Relaxed structures: amorphous SiO2/HfO2 with an oxide layer of 75% Dy and 25% Mo

Each slab has the added oxide between SiO2 below and HfO2 above. Learned potentials melted, quenched and relaxed it. DFT then relaxed only its middle, for up to 12 steps.

A slab (Dy6Hf24Mo2O111Si24), relaxed in r2SCAN:
167
Lattice="10.5 0 0 0 10.5 0 0 0 30" pbc="T T F"
O 1.223 1.496 5.493
O 0.797 4.043 5.485
O 8.543 4.627 5.461
O 10.306 6.548 5.483
O 5.775 4.204 5.722
O 3.434 2.932 5.777
O 0.224 9.252 5.821
Si 10.056 5 5.966
Si 1.808 2.898 6.101
Si 1.114 0.074 6.274
Si 7.151 4.893 6.285
O 6.842 6.506 6.317
O 2.092 7.518 6.314
O 2.669 10.062 6.327
Si 0.482 7.724 6.366
O 4.549 8.046 6.623
Si 4.738 3.371 6.679
Si 3.081 8.616 6.961
Si 5.918 7.465 7.255
O 5.706 2.26 7.45
O 0.391 0.531 7.642
O 10.038 4.964 7.597
O 1.788 3.089 7.739
O 7.397 4.171 7.732
O 6.677 8.809 7.736
O 8.363 1.619 7.827
O 4.088 4.281 7.876
O 0.072 7.45 7.941
Si 7.131 2.637 8.217
Si 9.507 0.617 8.449
O 5.611 6.534 8.547
O 2.691 8.867 8.527
Si 2.647 4.184 8.611
O 1.87 5.605 8.601
Si 0.286 5.98 8.622
O 8.942 9.605 8.554
Si 7.537 9.067 9.082
O 7.763 7.576 9.665
O 6.833 2.53 9.784
Si 6.523 6.554 9.905
O 9.613 1.126 9.972
O 10.324 5.948 10.136
Si 2.637 9.212 10.129
O 2.984 3.806 10.163
O 6.778 9.922 10.216
O 1.752 0.102 10.45
O 4.148 9.745 10.411
O 7.339 5.367 10.713
O 9.79 3.536 10.82
O 5.398 7.11 10.923
O 2.061 8.14 11.153
Si 5.484 10.033 11.218
Si 9.417 2.038 11.263
Si 6.487 2.338 11.341
Si 10.42 4.91 11.355
O 5.56 1.068 11.708
Si 2.696 3.732 11.762
Si 1.592 0.82 11.875
O 5.684 3.602 11.893
O 7.977 2.067 12.017
O 1.354 4.636 12.002
O 2.496 2.147 12.051
O 0.069 1.433 12.241
Si 7.908 5.753 12.22
O 9.499 5.632 12.462
O 7.448 7.271 12.505
Si 5.824 7.476 12.455
O 5.52 9.065 12.539
O 3.643 4.305 12.961
Si 5.394 4.562 13.229
Dy 1.087 8.203 13.168
O 1.636 10.377 13.19
O 7.226 4.806 13.336
O 5.183 6.256 13.32
O 9.375 9.36 13.488
O 3.043 8.194 14.291
Hf 0.509 1.271 14.529
O 9.836 2.783 14.494
O 5.444 3.834 14.677
O 7.057 8.503 14.755
O 0.515 6.976 14.864
O 7.457 0.681 15.047
Dy 7.904 3.347 15.02
Mo 8.446 9.658 14.971
O 2.114 2.012 15.248
Dy 3.23 3.752 15.396
O 10.036 0.04 15.721
Mo 3.731 8.287 15.897
O 4.818 6.913 16.145
O 4.625 9.781 16.078
O 8.733 5.283 16.161
Dy 7.096 6.838 16.187
Hf 0.057 6.134 16.516
O 8.728 8.451 16.489
O 1.522 4.685 16.655
Dy 5.905 1.1 16.87
O 7.46 2.6 16.991
O 4.453 2.917 16.956
O 2.345 8.099 17.048
O 7.115 7.371 18.232
O 10.397 7.53 18.216
O 7.125 10.26 18.259
O 3.049 10.274 18.424
O 10.304 5.064 18.495
O 3.375 5.18 18.512
Dy 8.561 3.664 18.552
O 6.593 4.795 18.556
Hf 8.573 8.778 18.559
O 10.258 10.114 18.578
Hf 4.846 3.739 18.728
Hf 1.58 3.97 18.662
Hf 1.484 9.062 18.699
O 0.244 2.478 18.931
O 5.448 1.814 19.144
O 3.027 2.719 19.46
Hf 3.452 0.829 19.989
O 8.332 2.027 19.962
Hf 6.795 6.292 19.973
O 5.076 7.364 20.033
O 1.761 7.572 20.022
Hf 6.835 0.644 20.059
Hf 10.116 0.968 20.059
Hf 10.265 6.325 20.069
Hf 3.451 6.358 20.155
O 8.612 7.494 20.191
O 1.498 4.962 20.483
O 8.589 4.98 20.498
O 8.557 10.046 20.517
O 1.533 10.431 20.488
O 4.995 4.825 20.585
O 5.059 10.242 20.607
O 3.3 0.852 22.183
O 6.805 0.852 22.184
O 10.293 0.856 22.189
O 3.309 6.107 22.189
O 6.804 6.105 22.193
O 10.303 6.108 22.198
O 3.304 3.579 22.374
O 6.803 3.577 22.383
O 10.3 3.582 22.387
O 3.299 8.827 22.383
O 6.803 8.824 22.385
O 10.298 8.827 22.39
Hf 1.554 4.698 22.673
Hf 5.053 4.696 22.671
Hf 8.551 4.697 22.679
Hf 1.549 9.944 22.672
Hf 5.052 9.941 22.666
Hf 8.549 9.944 22.673
Hf 3.301 2.109 23.765
Hf 6.8 2.105 23.77
Hf 10.299 2.109 23.773
Hf 3.302 7.358 23.776
Hf 6.801 7.357 23.779
Hf 10.3 7.36 23.783
O 1.549 0.817 24.14
O 5.052 0.813 24.135
O 8.547 0.814 24.146
O 1.559 6.066 24.148
O 5.052 6.063 24.149
O 1.554 3.257 24.195
O 5.048 3.255 24.196
O 8.549 3.256 24.203
O 8.55 6.065 24.155
O 1.55 8.509 24.203
O 5.051 8.507 24.199
O 8.549 8.508 24.207

A slab (Dy6Hf24Mo2O111Si24), relaxed in r2SCAN:
167
Lattice="10.5 0 0 0 10.5 0 0 0 30" pbc="T T F"
O 4.267 8.167 5.41
O 4.216 2.88 5.538
O 5.078 5.465 5.463
O 3.462 0.288 5.653
O 9.48 2.924 5.85
O 1.594 2.156 5.932
O 6.843 3.628 5.902
O 1.657 8.867 6.049
Si 5.203 6.975 6.089
Si 3.172 1.799 6.209
Si 5.261 3.991 6.163
O 6.788 7.422 6.191
Si 3.259 9.254 6.16
O 10.28 0.239 6.285
O 8.656 5.58 6.372
O 9.494 8.159 6.421
Si 0.085 1.847 6.481
Si 8.335 3.964 6.477
Si 0.212 9.227 6.772
Si 8.275 7.118 6.853
O 4.516 6.729 7.529
O 3.715 9.208 7.731
O 3.427 1.845 7.82
O 4.916 3.97 7.776
O 0.013 2.103 8.083
O 8.313 3.641 8.057
O 0.502 9.185 8.391
O 8.092 7.309 8.473
Si 3.869 7.798 8.528
Si 4.4 2.756 8.749
Si 9.313 2.744 8.951
O 2.362 7.375 8.956
O 5.733 1.923 9.144
O 10.455 6.807 9.1
O 8.3 1.537 9.355
Si 0.987 8.006 9.363
Si 9.026 7.066 9.812
O 3.577 3.531 9.928
O 4.622 7.852 9.988
Si 6.913 1.489 10.115
O 9.886 3.311 10.34
O 10.336 0.43 10.605
O 1.303 4.962 10.697
O 8.928 8.445 10.685
O 6.782 0.008 10.785
O 9.094 5.762 10.844
O 0.925 8.548 10.877
Si 2.819 4.479 11.027
Si 10.266 4.657 11.196
O 6.739 2.63 11.259
Si 10.114 9.475 11.256
O 3.627 5.832 11.397
Si 4.198 7.366 11.505
O 3.193 8.472 12.19
Dy 0.364 1.563 12.29
O 2.659 3.417 12.277
O 2.796 0.807 12.409
Si 6.598 10.179 12.357
O 5.466 7.3 12.495
O 10.369 4.057 12.695
O 5.052 10.129 12.667
Si 6.497 2.438 12.829
O 10.047 9.957 12.81
O 7.381 8.944 13.046
Si 3.497 9.85 13.013
O 7.226 0.991 13.145
Si 3.308 2.227 13.189
O 4.927 2.393 13.258
O 7.328 3.583 13.515
O 7.544 6.258 13.52
Si 6.603 7.576 13.631
O 10.048 1.744 14.361
Si 7.471 4.913 14.403
O 2.495 2.235 14.563
O 3.215 9.889 14.56
Dy 8.873 10.4 14.73
Dy 0.127 3.72 14.868
O 9.642 8.228 14.96
O 6.21 7.899 15.137
O 8.782 4.718 15.334
O 6.246 4.897 15.469
O 2.767 4.95 15.616
O 6.953 0.337 15.753
Dy 2.68 0.622 16.244
O 1.144 9.49 16.435
Mo 10.435 8.176 16.523
O 0.722 6.65 16.561
O 4.07 2.695 16.841
O 1.25 3.003 16.827
Dy 6.605 8.994 16.938
Dy 6.188 1.755 17.045
Mo 2.765 3.91 16.956
O 8.931 9.591 16.984
Hf 7.319 5.041 17.155
O 8.502 6.598 17.282
O 4.665 10.47 17.33
O 7.923 3.116 17.415
O 5.538 5.23 18.339
O 2.716 4.886 18.546
O 2.399 0.751 18.611
O 7.298 0.705 18.657
O 5.185 8.13 18.69
O 10.353 8.222 18.69
O 10.084 1.301 18.818
O 10.375 4.731 18.846
O 2.674 8.114 18.88
O 7.769 8.338 18.932
Hf 4.034 6.486 19.15
Hf 3.793 9.811 19.074
Hf 9.108 10 19.051
Hf 9.207 3.096 19.163
O 7.913 4.846 19.205
Hf 9.193 6.532 19.256
O 5.484 2.807 19.887
Hf 1.29 1.238 20.283
Hf 6.332 4.557 20.344
Hf 6.506 1.18 20.443
Hf 1.369 4.621 20.365
Hf 1.258 8.238 20.362
Hf 6.503 8.214 20.419
O 5.304 10.049 20.412
O 0.141 9.955 20.483
O 0.13 2.97 20.628
O 5.363 6.39 20.649
O 0.229 6.499 20.614
O 7.895 2.849 20.777
O 2.584 2.963 20.789
O 2.746 6.33 20.773
O 2.646 9.942 20.839
O 7.948 6.679 20.871
O 7.908 9.998 20.854
O 1.503 1.206 22.477
O 6.753 1.203 22.477
O 1.503 4.704 22.479
O 6.75 4.706 22.479
O 1.503 8.206 22.476
O 6.753 8.201 22.476
O 4.031 1.206 22.678
O 9.283 1.202 22.677
O 4.031 4.708 22.677
O 9.281 4.7 22.678
O 4.032 8.206 22.675
O 9.281 8.203 22.674
Hf 2.92 2.956 22.961
Hf 8.17 2.951 22.963
Hf 2.919 6.457 22.962
Hf 8.17 6.452 22.961
Hf 2.92 9.955 22.962
Hf 8.171 9.954 22.961
Hf 0.259 1.201 24.064
Hf 5.506 1.204 24.064
Hf 0.257 4.7 24.064
Hf 5.505 4.705 24.065
Hf 0.256 8.201 24.063
Hf 5.508 8.204 24.063
O 1.554 2.953 24.435
O 6.801 2.953 24.433
O 1.554 6.455 24.435
O 6.805 6.456 24.436
O 1.554 9.953 24.435
O 6.803 9.956 24.433
O 4.36 2.958 24.49
O 9.613 2.951 24.489
O 4.363 6.458 24.488
O 9.614 6.452 24.486
O 4.362 9.954 24.488
O 9.613 9.952 24.488

A slab (Dy6Hf24Mo2O111Si24), relaxed in r2SCAN:
167
Lattice="10.5 0 0 0 10.5 0 0 0 30" pbc="T T F"
O 6.141 0.869 5.488
O 4.824 8.987 5.609
O 6.362 3.542 5.715
O 5.346 5.989 5.666
O 8.602 1.873 5.775
O 3.577 0.885 6.109
Si 7.016 2.098 6.115
Si 4.957 0.007 6.216
O 0.947 1.643 6.249
O 10.083 3.88 6.238
O 1.465 5.712 6.343
O 9.335 6.486 6.299
Si 5.143 7.518 6.276
Si 9.977 2.309 6.584
Si 5.979 4.816 6.645
Si 10.425 5.354 6.794
O 6.708 7.78 6.756
Si 2.174 0.802 6.929
O 1.809 9.721 6.901
O 3.753 7.246 7.139
Si 7.979 6.825 7.174
O 7.331 5.355 7.364
Si 2.366 6.455 7.493
O 6.782 2.084 7.728
O 5.356 10.391 7.814
O 5.014 4.557 7.925
O 1.222 7.476 8.039
O 9.706 1.882 8.13
Si 1.21 9.049 8.248
O 10.347 5.186 8.41
O 2.41 1.189 8.525
O 8.545 7.534 8.494
O 10.334 9.829 8.524
Si 6.513 0.741 8.585
O 2.702 5.34 8.62
O 7.905 10.429 8.603
Si 9.359 0.531 8.964
Si 4.13 4.897 9.241
O 2.275 9.248 9.442
Si 2.422 0.28 9.919
Si 10.322 5.451 10.01
O 4.878 6.106 9.987
O 6.178 1.181 10.086
O 3.91 3.583 10.132
Si 8.372 7.728 10.087
O 8.963 6.258 10.546
O 6.828 7.773 10.543
O 9.449 0.814 10.562
O 3.785 0.442 10.699
O 0.954 6.423 10.692
O 9.195 8.883 10.83
O 10.137 4.142 10.914
O 1.199 0.445 10.973
Si 5.879 6.601 11.165
Si 5.169 0.937 11.303
Si 10.273 9.993 11.536
Si 3.706 3.335 11.737
O 6.712 5.447 11.867
Dy 0.224 2.315 12.001
O 2.268 2.826 12.124
Si 0.977 7.176 12.146
O 0.802 8.762 12.077
O 4.898 2.275 12.161
O 5.755 10.215 12.219
O 4.889 7.284 12.282
O 3.989 4.771 12.391
Dy 8.645 5.062 12.549
O 2.385 6.852 12.832
Si 3.842 6.249 12.948
O 9.995 0.238 12.995
O 9.018 3.098 13.133
O 10.341 6.512 13.169
Mo 5.793 9.815 14.023
O 6.747 8.417 14.408
O 4.211 6.039 14.508
O 4.107 9.617 14.548
O 6.69 0.693 14.58
Dy 8.675 1.781 14.721
Si 10.456 6.711 14.918
O 0.517 1.972 14.971
O 0.953 7.963 15.104
Dy 0.753 10.157 15.063
O 0.382 5.171 15.344
O 8.97 7.054 15.388
O 7.139 3.186 15.581
O 2.976 3.651 15.898
Mo 3.972 5.136 16.094
O 9.347 10.441 16.21
Hf 0.821 3.472 16.292
O 5.655 5.57 16.53
Dy 7.87 8.607 16.483
O 2.826 6.361 16.602
Dy 3.754 8.725 16.596
O 2.178 10.229 16.711
O 9.322 2.837 16.847
O 5.883 9.682 16.764
Si 7.726 3.263 17.03
O 7.381 1.942 18.054
O 0.85 1.971 18.091
O 7.482 4.434 18.108
O 1.001 4.495 18.095
Hf 9.455 0.851 18.168
O 4.076 4.616 18.191
O 7.269 7.289 18.18
O 1.097 7.353 18.288
O 4.168 1.762 18.401
O 4.226 7.198 18.44
O 4.031 9.823 18.435
Hf 5.816 0.416 18.528
Hf 5.895 5.806 18.621
O 8.018 9.888 18.593
Hf 2.313 0.504 18.67
Hf 2.375 5.878 18.723
O 0.3 10.074 18.875
Hf 0.664 3.306 19.82
Hf 4.146 3.156 19.866
Hf 7.567 8.326 19.874
Hf 0.722 8.369 19.881
Hf 7.7 3.233 19.954
Hf 4.133 8.482 19.997
O 5.893 9.583 20.048
O 9.302 1.712 20.082
O 9.414 4.23 20.103
O 5.882 4.343 20.062
O 2.42 4.372 20.178
O 2.396 9.594 20.181
O 2.349 1.839 20.319
O 5.956 1.786 20.316
O 9.387 7.561 20.321
O 5.936 7.03 20.376
O 2.447 7.057 20.422
O 0.653 2.967 22.025
O 4.147 2.969 22.023
O 7.655 2.966 22.022
O 0.652 8.216 22.02
O 4.147 8.218 22.02
O 7.655 8.216 22.017
O 0.656 0.44 22.214
O 4.155 0.443 22.214
O 7.656 0.441 22.215
O 0.658 5.688 22.215
O 4.155 5.692 22.215
O 7.657 5.69 22.209
Hf 2.405 1.561 22.507
Hf 5.906 1.558 22.506
Hf 9.407 1.558 22.507
Hf 2.405 6.809 22.506
Hf 5.907 6.808 22.501
Hf 9.408 6.807 22.502
Hf 0.656 4.223 23.609
Hf 4.155 4.226 23.606
Hf 7.657 4.224 23.602
Hf 0.655 9.471 23.604
Hf 4.154 9.475 23.604
Hf 7.656 9.471 23.602
O 2.406 0.124 24.033
O 5.905 0.122 24.032
O 9.406 0.121 24.034
O 2.404 2.933 23.979
O 5.904 2.934 23.974
O 9.406 2.931 23.977
O 2.408 5.375 24.036
O 5.908 5.374 24.029
O 9.405 5.373 24.031
O 2.403 8.183 23.975
O 5.905 8.182 23.969
O 9.405 8.18 23.972

A slab (Dy6Hf24Mo2O111Si24), relaxed in r2SCAN:
167
Lattice="10.5 0 0 0 10.5 0 0 0 30" pbc="T T F"
O 1.266 4.502 5.465
O 9.204 5.132 5.642
O 0.423 7.21 5.574
O 2.024 1.841 5.791
O 6.231 4.824 5.83
O 7.524 7.031 5.899
O 1.295 9.807 5.859
Si 0.225 5.643 6.03
O 9.134 9.117 6.013
O 6.347 9.361 5.98
O 3.734 3.728 6.174
Si 7.704 5.474 6.237
Si 2.143 3.384 6.294
Si 0.193 8.676 6.299
O 3.873 10.435 6.382
Si 2.305 0.413 6.524
Si 7.675 8.526 6.46
Si 4.957 4.532 6.859
Si 5.14 9.681 7.055
O 4.251 5.845 7.497
O 0.579 5.734 7.624
O 1.551 3.405 7.836
O 7.866 5.01 7.785
O 4.654 8.32 7.795
O 0.396 8.59 7.89
O 2.048 0.667 8.108
O 5.615 3.677 8.076
O 7.579 8.41 8.086
O 5.914 10.472 8.257
O 7.849 2.363 8.525
Si 7.139 3.821 8.605
Si 4.088 7.032 8.585
Si 1.022 4.642 8.748
O 2.556 7.418 8.935
Si 7.001 9.549 9.08
Si 1.189 8.236 9.238
O 8.244 0.008 9.513
Si 1.808 0.648 9.692
O 2.265 4.98 9.738
O 10.249 4.648 9.79
O 0.689 1.785 9.945
O 4.852 6.525 9.904
Si 8.047 1.545 9.964
O 0.111 7.335 10.071
O 1.435 9.594 10.06
O 7.128 4.288 10.159
O 6.499 8.809 10.444
O 3.067 1.016 10.648
O 6.64 1.615 10.807
Si 10.231 5.967 10.799
O 9.109 2.105 11.028
Si 2.175 4.804 11.364
Si 0.22 2.297 11.481
Si 7.447 5.012 11.515
O 8.743 5.998 11.457
Si 4.729 6.4 11.502
O 1.856 3.254 11.638
O 0.915 5.711 11.874
O 3.552 5.408 11.973
Si 6.045 8.809 12.018
O 6.164 5.835 12.06
O 4.681 7.873 12.146
Si 5.979 1.312 12.237
O 0.903 1.091 12.366
O 5.541 10.278 12.365
Mo 2.825 1.444 12.536
O 4.651 2.18 12.487
O 10.221 3.363 12.74
O 7.663 4.112 12.86
O 7.111 8.276 13.108
O 2.978 10.384 13.268
O 7.081 1.467 13.452
Si 9.058 3.838 13.664
O 2.583 2.31 14.1
Dy 7.304 6.604 14.381
O 1.591 5.666 14.521
O 9.209 5.199 14.566
O 8.73 2.806 14.938
Si 7.494 1.665 14.972
O 5.32 6.312 15.13
Dy 2.405 0.542 15.385
O 3.911 9.606 15.797
O 7.947 0.422 15.888
O 6.375 2.339 15.924
O 3.273 4.242 16.03
Hf 4.354 7.788 16.037
Mo 1.774 5.116 16.084
O 0.449 0.088 16.227
O 0.61 3.654 16.382
Dy 5.359 4.149 16.432
O 7.683 7.721 16.422
O 7.285 5.154 16.512
Hf 9.195 4.524 16.576
Dy 9.251 9.376 16.647
O 0.092 6.119 16.81
O 2.859 6.762 16.82
O 2.676 1.9 17.138
Dy 0.416 1.645 17.778
O 8.901 2.979 17.89
O 5.15 7.762 17.861
Dy 7.125 1.482 17.995
Hf 7.055 6.721 18.032
O 5.271 2.805 18.271
O 5.388 0.088 18.442
O 8.972 0.204 18.406
O 1.953 5.133 18.517
O 5.373 5.38 18.459
O 8.82 5.478 18.544
O 9.632 8.159 18.637
O 1.969 0.222 18.738
Hf 3.758 1.323 18.672
Hf 0.199 6.487 18.773
Hf 3.58 6.588 18.89
O 1.748 7.67 19.174
O 7.187 8.11 19.556
O 0.262 2.853 19.779
O 7.218 2.737 19.945
Hf 8.827 3.898 19.942
Hf 5.516 3.959 20.004
Hf 5.55 9.305 19.977
Hf 8.87 9.478 20.001
O 3.498 2.77 20.064
Hf 1.885 3.933 20.142
Hf 2.101 9.389 20.126
O 3.933 8.082 20.163
O 3.796 0.08 20.543
O 7.154 5.184 20.521
O 3.702 5.301 20.511
O 0.162 5.371 20.516
O 0.202 10.129 20.596
O 7.179 10.492 20.562
O 1.952 4.075 22.181
O 5.455 4.067 22.184
O 8.951 4.07 22.181
O 1.947 9.321 22.181
O 5.453 9.318 22.186
O 8.943 9.32 22.184
O 1.952 1.345 22.382
O 5.452 1.342 22.389
O 8.95 1.346 22.385
O 1.95 6.597 22.367
O 5.449 6.591 22.374
O 8.947 6.595 22.371
Hf 0.199 0.231 22.67
Hf 3.7 0.231 22.677
Hf 7.201 0.228 22.678
Hf 0.198 5.48 22.659
Hf 3.698 5.478 22.664
Hf 7.199 5.476 22.664
Hf 1.952 2.817 23.767
Hf 5.454 2.813 23.771
Hf 8.954 2.816 23.769
Hf 1.948 8.061 23.76
Hf 5.45 8.059 23.765
Hf 8.948 8.059 23.763
O 0.201 4.106 24.132
O 3.699 4.104 24.136
O 7.204 4.104 24.139
O 3.695 9.349 24.139
O 7.197 9.347 24.144
O 0.195 9.35 24.135
O 0.203 1.665 24.198
O 3.701 1.665 24.203
O 7.203 1.663 24.205
O 0.2 6.91 24.186
O 3.696 6.909 24.191
O 7.199 6.907 24.191

A slab (Dy6Hf24Mo2O111Si24), relaxed in r2SCAN:
167
Lattice="10.5 0 0 0 10.5 0 0 0 30" pbc="T T F"
O 4.432 2.27 5.334
O 1.666 3.479 5.451
O 6.175 0.134 5.619
O 9.395 3.806 5.678
O 7.003 2.709 5.752
O 8.606 9.774 6.003
Si 5.783 1.675 6.061
Si 3.135 2.977 6.067
O 7.207 5.324 6.294
O 6.801 7.912 6.276
O 0.163 8.031 6.326
Si 0.353 3.848 6.402
Si 7.929 3.869 6.405
Si 7.053 9.508 6.445
O 0.58 0.2 6.559
O 3.737 4.37 6.632
Si 10.016 9.482 6.742
O 2.503 6.864 6.779
O 0.433 5.36 7.019
O 2.725 1.775 7.072
Si 6.63 6.561 7.181
Si 0.928 6.899 7.232
Si 3.577 5.791 7.378
O 0.365 2.667 7.549
O 5.041 6.431 7.47
Si 1.262 1.297 7.562
O 5.627 1.62 7.696
O 8.175 3.65 7.991
O 6.676 9.743 8.018
O 9.646 9.429 8.31
O 7.392 6.573 8.626
Si 6.426 0.661 8.753
O 2.892 5.455 8.809
O 0.65 7.372 8.787
O 1.536 0.612 8.991
O 7.923 1.244 9.016
Si 7.948 2.82 9.352
Si 10.292 8.55 9.518
O 9.4 5.463 9.837
O 1.096 3.893 9.893
O 6.466 3.163 9.976
Si 8.234 6.566 9.986
O 5.643 0.359 10.115
Si 2.558 4.58 10.095
O 3.788 3.514 10.164
O 9.02 7.944 10.317
O 9.128 3.01 10.43
Si 1.701 0.155 10.54
Si 10.154 4.252 10.567
O 0.764 9.32 10.57
Si 5.181 3.277 10.937
O 3.246 10.415 10.967
O 7.189 6.211 11.129
Si 4.752 0.312 11.473
O 2.388 5.381 11.504
O 1.154 1.244 11.611
O 4.613 7.017 11.714
O 4.845 1.967 11.912
O 5.502 4.455 12.008
Si 5.856 6.107 12.03
O 10.416 4.618 12.117
O 5.274 9.957 12.7
Si 1.403 4.85 12.752
Si 1.199 1.897 13.092
O 1.959 3.331 13.075
Dy 3.132 7.277 13.379
O 10.13 2.045 13.529
O 7.18 2.394 13.461
O 6.413 6.543 13.506
O 8.146 10.248 13.587
O 1.543 5.919 13.874
O 2.004 8.999 13.89
Mo 8.486 1.392 14.071
Dy 5.082 3.037 14.088
O 2.009 1.102 14.226
O 4.303 5.225 14.194
Dy 6.47 8.788 14.177
Si 1.804 10.13 14.973
O 4.505 7.862 15.115
Mo 5.607 5.885 15.3
O 6.427 4.307 15.611
O 0.287 10.216 15.622
O 8.32 1.44 15.779
O 4.962 1.852 15.75
O 6.9 7.078 15.772
O 9.198 8.105 16.142
O 6.359 9.599 16.242
O 2.928 10.193 16.151
Si 10.16 9.232 16.78
O 2.615 4.005 16.89
O 4.727 5.745 16.868
Hf 4.414 8.965 16.928
Dy 6.533 1.181 17.217
Dy 3.181 1.942 17.189
Hf 7.667 7.993 17.487
O 0.896 8.667 17.615
O 9.029 9.853 17.853
O 7.608 3.02 18.03
Hf 6.215 4.497 18.033
O 4.657 0.219 18.146
Hf 2.905 5.398 18.14
O 7.655 5.99 18.188
O 3.286 7.692 18.213
O 5.737 8.021 18.19
O 1.46 1.417 18.42
O 4.89 2.954 18.43
O 1.102 6.182 18.796
O 4.701 5.518 19.248
O 7.467 0.737 19.256
Hf 1.578 8.177 19.4
O 8.197 8.071 19.519
O 2.445 4.253 19.837
Hf 7.983 2.614 19.964
Hf 4.759 7.532 19.96
O 2.789 9.8 19.994
Hf 8.735 9.916 19.962
O 9.441 4.222 20.101
O 6.792 4.306 20.079
O 0.191 9.53 20.098
Hf 4.645 0.373 20.209
Hf 1.295 0.797 20.173
Hf 8.106 6.039 20.209
Hf 0.705 5.081 20.418
O 5.595 9.271 20.487
Dy 4.524 3.739 20.582
O 9.732 1.46 20.679
O 3.057 1.754 20.846
O 9.987 6.71 20.848
O 2.844 7.087 20.777
O 6.06 1.921 20.86
O 6.364 6.764 20.901
O 1.094 0.261 22.461
O 4.595 0.265 22.461
O 8.101 0.261 22.462
O 1.093 5.511 22.462
O 4.592 5.513 22.46
O 8.101 5.512 22.462
O 1.093 2.789 22.657
O 4.59 2.792 22.654
O 8.091 2.789 22.659
O 1.09 8.039 22.66
O 4.59 8.041 22.657
O 8.087 8.038 22.66
Hf 2.841 1.677 22.944
Hf 6.34 1.679 22.945
Hf 9.842 1.676 22.945
Hf 2.839 6.928 22.946
Hf 6.338 6.928 22.947
Hf 9.839 6.926 22.947
Hf 1.093 4.263 24.046
Hf 4.591 4.263 24.044
Hf 8.094 4.263 24.046
Hf 1.091 9.513 24.047
Hf 4.59 9.514 24.046
Hf 8.091 9.512 24.046
O 2.84 0.308 24.417
O 6.343 0.308 24.416
O 9.843 0.306 24.419
O 2.841 5.559 24.419
O 6.342 5.557 24.416
O 9.843 5.557 24.421
O 2.843 3.117 24.471
O 6.339 3.118 24.47
O 9.842 3.116 24.468
O 2.841 8.368 24.472
O 6.337 8.367 24.474
O 9.838 8.366 24.471
